Relaxed structures from a DFT study of interstitial O in amorphous In-Ga-Zn oxide (In:Ga:Zn = 1:3:2)

They can include metastable forms and reference structures, such as a clean host or a free molecule. Learned potentials proposed many of the starting structures, and made any amorphous part.

A periodic cell (Ga36In12O97Zn24), relaxed in r2SCAN:
169
Lattice="12.9295 0 0 0 12.9295 0 0 0 12.9295" pbc="T T T"
O 10.437 4.791 0.013
Ga 4.035 6.591 0.015
O 1.805 11.531 0.075
O 6.803 1.928 0.508
O 2.086 2.094 0.547
O 0.262 6.356 0.539
Ga 3.886 1.996 0.676
O 5.425 7.583 0.702
O 4.674 10.498 0.784
In 8.517 3.346 0.874
O 5.964 5.04 0.932
O 4.252 0.204 0.985
In 11.224 6.238 1.199
Ga 7.155 6.479 1.209
O 3.143 5.628 1.319
O 1.471 8.892 1.481
Ga 10.994 9.821 1.459
O 0.316 0.611 1.743
Ga 1.304 10.743 1.659
O 10.32 12.561 1.687
Zn 1.286 5.219 1.808
O 7.23 12.185 1.752
Ga 6.872 1.073 2.126
Ga 4.588 4.799 2.124
O 8.418 5.064 2.057
O 10.761 8.037 2.096
O 12.411 10.86 2.071
Ga 1.316 2.065 2.232
O 4.299 2.995 2.187
O 9.28 10.027 2.18
In 4.971 11.703 2.53
Ga 8.883 11.75 2.518
O 8.405 1.992 2.568
O 0.554 3.648 2.616
O 7.383 7.712 2.581
Ga 11.905 12.735 2.667
O 2.64 11.432 2.794
O 11.195 5.227 3.052
Ga 2.146 8.176 3.081
Ga 9.056 8.343 3.107
O 1.104 6.628 3.331
O 3.901 8.486 3.354
O 5.635 0.735 3.49
Zn 5.602 7.666 3.489
O 5.191 5.693 3.567
O 2.283 1.405 3.73
O 11.235 1.35 3.726
Ga 9.286 5.027 3.67
Zn 11.922 3.448 3.799
Zn 4.082 2.055 3.888
Ga 1.851 12.55 4.029
Ga 9.402 1.554 4.082
O 2.188 6.007 4.168
O 9.111 12.477 4.172
O 9.482 6.81 4.282
O 5.434 10.716 4.269
O 0.013 12.444 4.31
O 1.578 9.357 4.372
Zn 11.551 6.521 4.493
O 9.891 3.494 4.577
O 8.908 9.389 4.694
In 3.58 9.935 4.946
Zn 6.973 9.864 5.136
In 5.8 4.676 5.177
O 7.858 4.919 5.25
O 6.403 7.966 5.312
Zn 6.269 1.185 5.365
O 8.099 1.733 5.438
O 4.979 2.796 5.444
Ga 12.128 0.79 5.46
O 2.755 11.919 5.517
O 12.494 2.672 5.642
Zn 7.994 6.911 5.6
O 12.58 5.326 5.742
O 11.634 8.04 5.75
Ga 1.466 5.715 5.837
Zn 0.409 8.989 5.759
Ga 9.442 11.774 5.87
Ga 9.997 8.86 6.093
Ga 8.532 3.369 6.167
O 10.582 0.257 6.328
O 7.71 11.241 6.34
O 2.364 4.281 6.45
O 3.808 8.886 6.695
O 0.555 0.536 6.847
Ga 11.63 3.941 6.83
O 10.47 10.494 6.755
In 1.321 2.521 6.921
O 5.187 5.566 6.911
O 1.186 7.267 6.873
Zn 5.202 7.601 6.871
Ga 1.546 11.901 6.924
O 8.986 7.705 7.096
O 0.536 10.394 7.084
O 5.933 0.542 7.186
O 9.996 3.015 7.316
Zn 4.046 3.83 7.297
O 10.69 5.427 7.485
In 12.166 6.815 7.63
O 7.347 3.518 7.681
Zn 4.06 0.428 7.75
Ga 7.045 12.074 7.799
Zn 9.959 1.189 7.892
O 3.099 2.115 7.906
Zn 2.469 8.309 7.923
O 12.881 3.484 8.221
O 2.778 12.032 8.277
O 6.303 7.729 8.444
In 11.848 10.477 8.405
Zn 6.412 5.151 8.456
O 8.547 12.826 8.541
Zn 6.426 2.051 8.595
Zn 9.425 4.515 8.598
Ga 8.132 7.597 8.699
O 11.796 8.44 8.853
O 6.043 11.127 9.023
O 4.834 4.077 9.158
O 8.119 5.824 9.339
O 3.35 7.005 9.275
O 2.306 9.433 9.547
O 4.816 0.939 9.601
O 10.699 0.95 9.674
O 12.781 6.068 9.705
Zn 6.299 9.261 9.681
Ga 0.393 4.317 9.834
Ga 2.093 11.253 9.812
O 0.275 11.575 9.8
Ga 3.659 5.337 9.911
O 8.228 8.896 9.967
O 10.583 10.904 9.969
In 3.21 2.248 10.135
O 2.232 4.15 10.07
Ga 9.544 12.386 10.059
In 12.671 0.834 10.242
Ga 5.106 12.142 10.206
O 7.211 1.809 10.328
O 10.013 3.976 10.367
Ga 12.046 7.619 10.506
Ga 3.375 8.359 10.555
O 1.725 0.929 10.758
Zn 8.803 2.522 10.895
O 3.534 11.57 10.964
O 12.681 3.067 11.075
O 4.995 9.041 11.09
O 10.449 7.241 11.306
In 9.016 5.671 11.372
O 4.545 5.574 11.503
Zn 11.998 10.843 11.456
O 0.059 8.77 11.598
O 8.911 12.612 11.745
Ga 6.174 1.405 11.761
Ga 11.119 3.494 11.833
O 5.912 12.515 11.814
O 4.613 2.514 11.939
O 7.743 4.065 11.947
In 9.071 8.84 11.869
Zn 5.845 4.278 12.045
O 2.725 7.655 12.15
O 12.168 12.797 12.059
O 9.959 2.22 12.576
O 7.368 9.844 12.61
O 10.661 9.984 12.623
O 8.195 7.026 12.723
Zn 7.496 11.727 12.671
Zn 10.433 0.301 12.817
Zn 1.042 0.456 12.774
Ga 5.682 9.205 12.831
Ga 3.639 11.734 12.807
Ga 1.038 7.925 12.877

A periodic cell (Ga36In12O97Zn24), relaxed in HSE06:
169
Lattice="12.9295 0 0 0 12.9295 0 0 0 12.9295" pbc="T T T"
Ga 4.045 6.593 0.02
O 1.801 11.532 0.078
O 6.794 1.913 0.503
O 2.094 2.078 0.558
O 0.284 6.345 0.59
Ga 3.889 1.983 0.675
O 5.438 7.585 0.687
O 4.678 10.497 0.78
In 8.47 3.337 0.888
O 6 5.04 0.936
O 4.258 0.191 0.974
Ga 7.176 6.49 1.191
O 3.183 5.601 1.312
In 11.266 6.209 1.267
Ga 10.986 9.805 1.446
O 1.469 8.892 1.487
O 0.298 0.617 1.735
Ga 1.289 10.741 1.651
O 7.245 12.177 1.747
O 10.318 12.572 1.688
Zn 1.332 5.2 1.825
O 8.458 5.057 2.039
Ga 6.863 1.05 2.118
Ga 4.625 4.786 2.118
O 10.746 8.023 2.078
O 12.399 10.852 2.054
Ga 1.313 2.05 2.231
O 4.325 2.986 2.171
O 9.299 10.03 2.203
In 4.956 11.69 2.527
Ga 8.892 11.751 2.519
O 8.383 1.983 2.568
O 0.562 3.633 2.614
O 7.397 7.7 2.575
Ga 11.901 12.735 2.663
O 2.625 11.431 2.779
O 11.201 5.212 3.091
Ga 2.161 8.198 3.08
Ga 9.061 8.338 3.107
O 1.216 6.606 3.346
O 3.912 8.488 3.366
O 5.631 0.712 3.479
Zn 5.608 7.643 3.493
O 5.226 5.666 3.563
O 11.229 1.349 3.731
O 2.289 1.385 3.711
Ga 9.275 5.014 3.673
Zn 11.931 3.435 3.808
Zn 4.087 2.042 3.865
Ga 1.849 12.537 4.025
Ga 9.394 1.554 4.076
O 2.224 5.971 4.194
O 9.119 12.472 4.173
O 9.48 6.795 4.279
O 5.42 10.719 4.263
O 0.01 12.45 4.295
O 1.59 9.353 4.384
O 9.869 3.483 4.571
Zn 11.509 6.501 4.555
O 8.905 9.365 4.701
In 3.588 9.923 4.96
Zn 6.974 9.874 5.134
In 5.802 4.66 5.182
O 7.851 4.916 5.245
O 6.405 7.973 5.306
Zn 6.268 1.189 5.365
O 8.1 1.727 5.438
O 4.981 2.791 5.419
Ga 12.127 0.791 5.453
O 2.747 11.898 5.507
Zn 7.998 6.919 5.598
O 12.485 2.671 5.655
O 12.587 5.32 5.751
Ga 1.467 5.708 5.843
O 11.63 8.046 5.77
Zn 0.407 8.998 5.766
Ga 9.446 11.781 5.875
Ga 9.992 8.865 6.108
Ga 8.526 3.366 6.162
O 10.591 0.255 6.331
O 7.717 11.25 6.345
O 2.341 4.273 6.473
O 3.807 8.877 6.697
O 0.576 0.544 6.813
Ga 11.637 3.944 6.844
O 10.464 10.498 6.76
In 1.312 2.52 6.937
O 5.181 5.558 6.892
O 1.188 7.26 6.873
Zn 5.21 7.595 6.857
Ga 1.549 11.904 6.917
O 8.98 7.709 7.105
O 0.516 10.419 7.076
O 5.928 0.539 7.191
O 9.987 3.041 7.316
Zn 4.028 3.847 7.31
O 10.722 5.441 7.493
In 12.188 6.823 7.645
O 7.322 3.513 7.651
Zn 4.054 0.438 7.767
Ga 7.044 12.078 7.801
Zn 9.963 1.206 7.881
O 3.087 2.12 7.921
Zn 2.482 8.287 7.936
O 12.883 3.479 8.229
O 2.768 12.032 8.276
Zn 6.41 5.146 8.446
O 6.298 7.722 8.436
In 11.848 10.481 8.405
O 8.533 12.851 8.547
Zn 6.446 2.039 8.587
Zn 9.45 4.551 8.605
Ga 8.123 7.6 8.707
O 11.857 8.455 8.846
O 6.025 11.139 9.013
O 4.823 4.102 9.156
O 8.113 5.827 9.334
O 3.332 7 9.306
O 4.801 0.94 9.615
O 10.723 0.939 9.646
O 2.308 9.43 9.556
O 12.781 6.062 9.709
Zn 6.272 9.264 9.658
Ga 0.396 4.314 9.841
Ga 2.085 11.244 9.806
O 0.273 11.576 9.806
Ga 3.652 5.335 9.933
O 8.197 8.924 9.945
O 10.575 10.92 9.949
Ga 9.548 12.408 10.047
In 3.197 2.244 10.138
O 2.232 4.143 10.087
Ga 5.093 12.14 10.207
In 12.666 0.835 10.251
O 7.194 1.842 10.337
O 9.997 3.978 10.373
Ga 12.038 7.615 10.497
Ga 3.363 8.359 10.572
O 1.706 0.952 10.757
Zn 8.777 2.556 10.931
O 3.522 11.578 10.966
O 12.662 3.077 11.074
O 10.375 7.279 11.144
O 4.985 9.045 11.089
In 9.025 5.682 11.372
O 4.547 5.574 11.513
Zn 11.952 10.871 11.454
O 0.042 8.717 11.628
O 8.923 12.636 11.734
Ga 6.157 1.4 11.752
Ga 11.114 3.529 11.835
In 9.055 8.843 11.83
O 5.922 12.513 11.796
O 4.606 2.509 11.94
O 7.75 4.084 11.966
Zn 5.843 4.277 12.051
O 12.149 12.815 12.057
O 2.73 7.654 12.171
O 9.954 2.275 12.611
O 7.372 9.848 12.601
O 10.645 9.96 12.613
O 8.199 7.038 12.702
Zn 7.508 11.732 12.656
Zn 10.421 0.346 12.827
Zn 1.034 0.455 12.773
Ga 5.688 9.21 12.821
Ga 3.63 11.722 12.809
O 10.495 4.884 12.889
Ga 1.041 7.902 12.895

A periodic cell (Ga36In12O97Zn24, charge -1, net moment 1 μB), relaxed in r2SCAN:
169
Lattice="12.9295 0 0 0 12.9295 0 0 0 12.9295" pbc="T T T"
Ga 0.964 7.737 0.113
O 1.708 11.423 0.116
O 6.711 1.914 0.501
O 2 2.023 0.524
Ga 3.805 1.982 0.623
O 5.428 7.632 0.557
O 4.634 10.487 0.745
O 4.178 0.192 0.941
O 0.278 6.262 0.932
In 8.182 3.443 1.036
O 6.136 5.069 0.951
Ga 7.095 6.707 1.016
O 3.207 5.629 1.338
In 11.132 6.095 1.359
Ga 10.921 9.773 1.415
O 1.492 8.732 1.619
Ga 1.294 10.583 1.724
O 10.335 12.489 1.655
O 0.298 0.536 1.779
O 7.171 12.259 1.759
O 8.923 5.16 1.914
O 4.185 2.999 2.132
Ga 4.682 4.77 2.064
Zn 1.38 5.229 2.15
O 10.696 8.006 2.076
O 12.38 10.754 2.065
Ga 6.78 1.24 2.243
Ga 1.295 1.998 2.24
O 9.212 10.021 2.153
O 8.582 1.759 2.434
In 5.022 11.685 2.483
Ga 8.833 11.765 2.47
O 7.375 7.667 2.557
O 0.605 3.574 2.729
Ga 11.902 12.62 2.685
O 2.646 11.359 2.786
O 6.75 3.155 2.987
Ga 9.047 8.331 3.105
O 11.314 5.201 3.231
Ga 2.156 8.013 3.242
O 3.918 8.402 3.421
O 5.534 0.637 3.517
Zn 5.62 7.583 3.528
O 5.095 5.651 3.58
O 11.268 1.249 3.744
O 2.267 1.336 3.73
Ga 9.355 4.995 3.702
Zn 4.056 2.016 3.848
Zn 11.933 3.37 3.838
O 1.532 6.374 3.819
Ga 1.857 12.478 4.017
Ga 9.427 1.467 4.062
O 5.459 10.671 4.224
O 9.128 12.408 4.156
O 9.484 6.809 4.297
O 0.023 12.341 4.329
O 1.583 9.333 4.403
O 9.89 3.383 4.516
Zn 11.516 6.525 4.618
O 8.94 9.398 4.697
In 5.972 4.405 4.903
In 3.609 9.917 4.931
Zn 6.991 9.855 5.12
O 7.967 4.888 5.224
O 6.457 7.963 5.285
Zn 6.236 1.124 5.354
O 8.083 1.674 5.394
O 4.925 2.702 5.449
Ga 12.143 0.737 5.46
O 2.779 11.883 5.517
O 12.465 2.652 5.646
Ga 1.461 5.796 5.588
Zn 7.987 6.848 5.628
O 12.593 5.326 5.826
O 11.638 8.053 5.801
Zn 0.414 9.022 5.812
Ga 9.442 11.707 5.848
Ga 8.582 3.296 6.127
O 2.39 4.332 6.139
Ga 9.977 8.826 6.124
O 10.586 0.19 6.323
O 7.698 11.234 6.35
O 5.322 5.446 6.636
Zn 5.183 7.455 6.726
O 3.857 8.839 6.678
O 0.608 0.574 6.788
In 1.363 2.587 6.779
O 1.244 7.268 6.785
O 10.423 10.455 6.819
Ga 11.652 3.925 6.877
Ga 1.551 11.919 6.907
Zn 4.073 3.887 7.103
O 8.957 7.676 7.111
O 0.485 10.464 7.092
O 5.921 0.538 7.194
O 10.032 2.968 7.28
O 10.698 5.404 7.524
In 12.238 6.771 7.636
Zn 4.032 0.482 7.737
O 7.421 3.486 7.654
O 3.099 2.198 7.839
Ga 7.006 12.045 7.807
Zn 9.94 1.147 7.86
Zn 2.487 8.309 7.899
O 0.031 3.459 8.193
Zn 6.393 5.16 8.324
O 2.735 12.083 8.298
O 6.221 7.587 8.366
In 11.813 10.473 8.453
Zn 6.518 2.003 8.558
Zn 9.351 4.48 8.555
O 8.439 12.896 8.597
Ga 8.074 7.582 8.707
O 12.025 8.454 8.832
O 4.794 4.179 9.033
O 5.899 11.117 8.952
O 8.053 5.803 9.302
O 3.239 7.023 9.31
Zn 6.068 9.198 9.48
O 2.223 9.473 9.519
O 4.773 0.94 9.594
O 10.715 0.898 9.607
O 12.753 6.021 9.694
Ga 0.405 4.295 9.816
O 8.001 9.019 9.816
Ga 2.015 11.302 9.822
Ga 3.651 5.357 9.888
O 0.182 11.571 9.88
O 10.443 10.893 9.982
In 3.172 2.255 10.078
O 2.232 4.158 10.099
Ga 9.493 12.45 10.082
In 12.653 0.92 10.246
Ga 5.026 12.129 10.192
O 9.934 3.916 10.315
O 7.123 1.958 10.366
Ga 11.982 7.567 10.483
Ga 3.21 8.382 10.582
O 1.717 0.893 10.704
O 10.171 7.421 10.697
O 12.638 3.046 11.02
O 4.879 9.052 11.01
O 3.462 11.572 10.986
Zn 8.712 2.584 11.057
In 9.048 5.732 11.288
O 4.519 5.58 11.507
Zn 11.823 11.03 11.487
In 9.015 8.975 11.634
Ga 6.082 1.413 11.743
Ga 11.093 3.587 11.775
O 12.86 8.485 11.777
O 5.907 12.521 11.752
O 8.902 12.766 11.778
O 4.546 2.551 11.912
O 7.754 4.167 11.997
Zn 5.856 4.329 11.989
O 12.08 0 12.078
O 2.639 7.647 12.189
O 10.803 5.228 12.494
O 7.339 9.935 12.531
O 8.228 7.146 12.599
O 10.615 9.977 12.573
O 9.937 2.447 12.705
Ga 5.651 9.287 12.691
Zn 7.482 11.829 12.696
Zn 0.97 0.376 12.816
Ga 3.525 11.706 12.833
Zn 10.374 0.531 12.919
Ga 3.978 6.62 12.928

A periodic cell (Ga36In12O97Zn24, charge -1, net moment 1 μB), relaxed in HSE06:
169
Lattice="12.9295 0 0 0 12.9295 0 0 0 12.9295" pbc="T T T"
Ga 4.051 6.582 0.015
Ga 1.049 7.765 0.074
O 1.737 11.427 0.128
O 6.729 1.934 0.52
O 2.011 2.023 0.544
Ga 3.81 1.967 0.64
O 5.465 7.607 0.602
O 4.671 10.491 0.753
O 4.19 0.181 0.942
In 8.344 3.342 0.94
O 6.034 5.076 0.915
O 0.342 6.272 0.854
Ga 7.167 6.573 1.099
O 3.214 5.604 1.329
In 11.257 6.185 1.318
Ga 10.925 9.811 1.42
O 1.498 8.739 1.61
Ga 1.302 10.587 1.726
O 10.343 12.475 1.659
O 0.269 0.576 1.766
O 7.183 12.273 1.767
O 8.622 5.116 1.945
Ga 4.674 4.752 2.095
Zn 1.413 5.223 2.118
O 10.698 8.028 2.059
O 12.393 10.768 2.063
Ga 1.285 2.012 2.246
O 4.177 2.982 2.153
O 9.228 10.04 2.17
Ga 6.783 1.261 2.264
O 8.57 1.791 2.429
In 5.038 11.687 2.486
Ga 8.836 11.783 2.483
O 7.383 7.675 2.561
O 0.588 3.592 2.715
Ga 11.902 12.64 2.682
O 2.634 11.37 2.79
O 6.525 3.122 3.098
O 11.221 5.207 3.132
Ga 9.04 8.345 3.097
Ga 2.156 8.018 3.235
O 3.907 8.421 3.416
O 5.534 0.621 3.525
Zn 5.609 7.598 3.508
O 5.065 5.668 3.591
O 2.255 1.339 3.727
O 11.253 1.267 3.744
Ga 9.283 5.002 3.652
Zn 11.91 3.404 3.821
O 1.531 6.377 3.795
Zn 4.055 2.001 3.868
Ga 9.417 1.497 4.045
Ga 1.848 12.485 4.017
O 5.441 10.67 4.221
O 9.131 12.428 4.163
O 9.462 6.796 4.27
O 0.012 12.364 4.314
O 1.574 9.326 4.393
O 9.869 3.423 4.497
Zn 11.448 6.499 4.603
O 8.928 9.383 4.695
In 5.903 4.444 4.945
In 3.594 9.918 4.922
Zn 6.982 9.868 5.125
O 7.913 4.887 5.213
O 6.443 7.974 5.279
Ga 12.134 0.751 5.449
Zn 6.229 1.166 5.364
O 8.08 1.701 5.379
O 4.886 2.717 5.486
O 2.758 11.873 5.511
O 12.456 2.657 5.638
Ga 1.428 5.786 5.555
Zn 7.977 6.865 5.604
O 12.559 5.313 5.743
O 11.62 8.047 5.79
Zn 0.39 9.027 5.788
Ga 9.443 11.735 5.859
Ga 8.561 3.32 6.118
O 2.354 4.333 6.135
Ga 9.971 8.838 6.12
O 10.595 0.204 6.334
O 7.705 11.249 6.357
O 5.295 5.471 6.675
Zn 5.196 7.494 6.745
O 3.823 8.831 6.653
O 0.612 0.579 6.763
In 1.345 2.588 6.78
Ga 11.651 3.942 6.849
O 1.219 7.241 6.776
O 10.429 10.465 6.8
Ga 1.543 11.922 6.905
Zn 4.033 3.892 7.117
O 8.952 7.681 7.099
O 0.478 10.465 7.079
O 5.916 0.548 7.202
O 10.021 3.009 7.267
O 10.73 5.429 7.513
In 12.242 6.791 7.63
Zn 4.018 0.493 7.741
O 7.413 3.485 7.655
Ga 7.017 12.075 7.807
Zn 9.957 1.182 7.86
O 3.058 2.194 7.857
Zn 2.495 8.262 7.896
O 0.03 3.5 8.166
Zn 6.397 5.135 8.324
O 2.732 12.071 8.29
O 6.237 7.664 8.372
In 11.823 10.472 8.432
Zn 6.471 2.031 8.573
Zn 9.387 4.527 8.553
O 8.47 12.9 8.58
Ga 8.069 7.589 8.693
O 11.99 8.453 8.832
O 4.793 4.154 9.028
O 5.944 11.15 8.982
O 8.063 5.816 9.299
O 3.27 6.999 9.306
Zn 6.146 9.243 9.541
O 2.273 9.437 9.523
O 4.751 0.948 9.593
O 10.728 0.919 9.613
O 12.772 6.033 9.687
Ga 0.413 4.303 9.799
Ga 2.042 11.252 9.805
Ga 3.663 5.335 9.896
O 8.075 8.977 9.86
O 10.493 10.923 9.949
O 0.219 11.554 9.86
In 3.156 2.246 10.089
O 2.236 4.149 10.095
Ga 9.511 12.449 10.063
Ga 5.033 12.15 10.201
In 12.657 0.889 10.259
O 9.952 3.958 10.323
O 7.122 1.926 10.368
Ga 12.018 7.579 10.483
Ga 3.284 8.355 10.576
O 1.699 0.925 10.727
O 10.244 7.372 10.84
Zn 8.72 2.602 10.975
O 12.634 3.065 11.002
O 4.926 9.05 11.038
O 3.471 11.575 10.982
In 9.036 5.723 11.314
O 4.543 5.567 11.49
Zn 11.847 10.991 11.464
O 12.926 8.502 11.749
In 9.021 8.914 11.706
Ga 6.1 1.414 11.773
Ga 11.101 3.58 11.776
O 5.91 12.53 11.759
O 8.911 12.713 11.758
O 4.551 2.526 11.928
O 7.761 4.141 11.987
Zn 5.849 4.289 12.023
O 12.098 12.892 12.067
O 2.719 7.635 12.19
O 7.356 9.913 12.545
O 9.95 2.386 12.645
O 8.218 7.102 12.633
O 10.631 9.953 12.572
O 10.679 5.106 12.656
Ga 5.68 9.243 12.74
Zn 7.477 11.806 12.693
Zn 0.984 0.37 12.825
Ga 3.552 11.689 12.833
Zn 10.382 0.461 12.891

A periodic cell (Ga36In12O97Zn24, charge -2), relaxed in r2SCAN:
169
Lattice="12.9295 0 0 0 12.9295 0 0 0 12.9295" pbc="T T T"
Ga 4.155 6.488 0.073
Ga 1.114 7.714 0.071
O 1.708 11.362 0.126
O 1.89 1.952 0.454
Ga 3.698 1.958 0.59
O 6.689 2.069 0.571
O 5.502 7.644 0.614
O 0.395 6.211 0.837
O 4.683 10.504 0.761
O 4.141 0.19 0.936
In 8.476 3.36 0.903
O 5.979 5.156 0.852
Ga 7.176 6.599 1.092
In 11.312 6.157 1.329
O 3.305 5.529 1.371
Ga 10.949 9.783 1.426
O 1.498 8.703 1.613
O 7.196 12.204 1.717
O 10.34 12.485 1.662
Ga 1.297 10.549 1.762
O 0.319 0.508 1.859
O 8.633 5.146 1.94
O 3.839 2.963 2.124
Zn 1.532 5.172 2.096
O 10.734 8.005 2.075
O 12.388 10.753 2.092
Ga 1.306 2.024 2.235
Ga 4.828 4.582 2.195
O 9.253 10.028 2.165
Ga 6.657 1.752 2.425
O 8.523 1.844 2.44
In 5.195 11.785 2.433
Ga 8.812 11.782 2.463
O 7.395 7.679 2.576
O 0.56 3.598 2.665
Ga 11.879 12.619 2.719
O 2.602 11.369 2.81
O 6.258 3.451 3.073
Ga 9.055 8.347 3.102
O 11.213 5.185 3.154
Ga 2.188 7.989 3.233
O 3.923 8.481 3.374
O 5.54 0.737 3.523
Zn 5.596 7.597 3.483
O 4.954 5.746 3.624
O 11.233 1.277 3.74
Ga 9.255 5.003 3.668
O 2.19 1.376 3.797
Zn 11.903 3.381 3.798
O 1.532 6.357 3.786
Zn 3.996 2.079 3.886
Ga 9.388 1.496 4.039
Ga 1.802 12.507 4.003
O 5.466 10.756 4.213
O 9.13 12.426 4.151
O 9.465 6.807 4.284
O 1.566 9.314 4.368
O 12.896 12.334 4.37
O 9.852 3.421 4.515
Zn 11.457 6.489 4.6
O 8.936 9.408 4.698
In 5.883 4.49 4.929
In 3.591 9.986 4.857
Zn 6.968 9.885 5.104
O 7.918 4.914 5.26
O 6.435 8 5.269
Zn 6.181 1.186 5.392
O 8.039 1.707 5.367
Ga 12.105 0.748 5.47
O 4.855 2.731 5.526
O 2.738 11.916 5.506
O 12.449 2.653 5.622
Ga 1.453 5.788 5.553
Zn 7.956 6.881 5.604
O 12.575 5.32 5.763
O 11.633 8.039 5.787
Zn 0.419 9.001 5.784
Ga 9.432 11.718 5.842
Ga 8.54 3.316 6.125
O 2.367 4.326 6.132
Ga 9.979 8.832 6.114
O 10.554 0.21 6.338
O 7.702 11.235 6.364
O 3.82 8.874 6.612
In 1.351 2.565 6.748
O 5.291 5.495 6.704
Zn 5.173 7.516 6.727
O 0.557 0.563 6.823
Ga 11.645 3.934 6.842
O 1.251 7.249 6.776
O 10.431 10.463 6.802
Ga 1.528 11.916 6.904
Zn 4.047 3.86 7.103
O 8.962 7.67 7.092
O 0.493 10.434 7.079
O 5.903 0.534 7.198
O 10.015 2.994 7.27
O 10.716 5.421 7.509
In 12.255 6.776 7.619
Zn 4.008 0.45 7.722
O 7.412 3.457 7.691
O 3.061 2.162 7.83
Ga 7.013 12.076 7.809
Zn 9.928 1.178 7.875
Zn 2.52 8.306 7.89
O 0.031 3.483 8.153
Zn 6.401 5.122 8.314
O 2.743 12.025 8.275
O 6.225 7.688 8.355
In 11.826 10.464 8.43
Zn 9.368 4.515 8.539
Zn 6.399 2.046 8.621
O 8.462 12.901 8.598
Ga 8.056 7.586 8.672
O 12.01 8.443 8.832
O 4.806 4.094 9.02
O 5.956 11.152 9.004
O 8.055 5.811 9.291
O 3.293 6.992 9.281
Zn 6.153 9.25 9.544
O 2.293 9.425 9.546
O 4.774 0.94 9.558
O 10.727 0.908 9.621
O 12.785 6.017 9.68
Ga 0.437 4.29 9.777
O 8.09 8.976 9.838
Ga 2.062 11.258 9.821
Ga 3.697 5.328 9.878
O 0.221 11.51 9.879
O 10.487 10.89 9.967
In 3.176 2.244 10.058
O 2.255 4.154 10.08
Ga 9.515 12.427 10.07
In 12.682 0.879 10.236
Ga 5.059 12.164 10.23
O 9.984 3.949 10.301
O 7.1 1.943 10.414
Ga 12.063 7.573 10.485
O 1.739 0.856 10.604
Ga 3.302 8.317 10.595
O 10.287 7.367 10.848
Zn 8.739 2.591 10.927
O 12.675 3.043 10.99
O 4.934 9.059 11.03
O 3.489 11.582 11.001
In 9.061 5.729 11.306
O 4.609 5.559 11.451
Zn 11.896 10.953 11.459
In 9.049 8.93 11.685
Ga 11.137 3.561 11.752
O 0.058 8.481 11.751
O 5.928 12.553 11.791
O 8.913 12.71 11.761
Ga 6.106 1.435 11.855
O 4.517 2.512 11.915
O 7.805 4.143 11.972
Zn 5.893 4.268 12.013
O 12.108 12.871 12.062
O 2.79 7.558 12.211
O 7.368 9.919 12.493
O 9.99 2.346 12.608
O 8.251 7.117 12.633
O 10.677 9.945 12.572
O 10.667 5.045 12.691
Ga 5.686 9.264 12.733
Zn 7.492 11.806 12.719
Zn 0.927 0.283 12.892
Zn 10.392 0.421 12.883
Ga 3.525 11.669 12.859
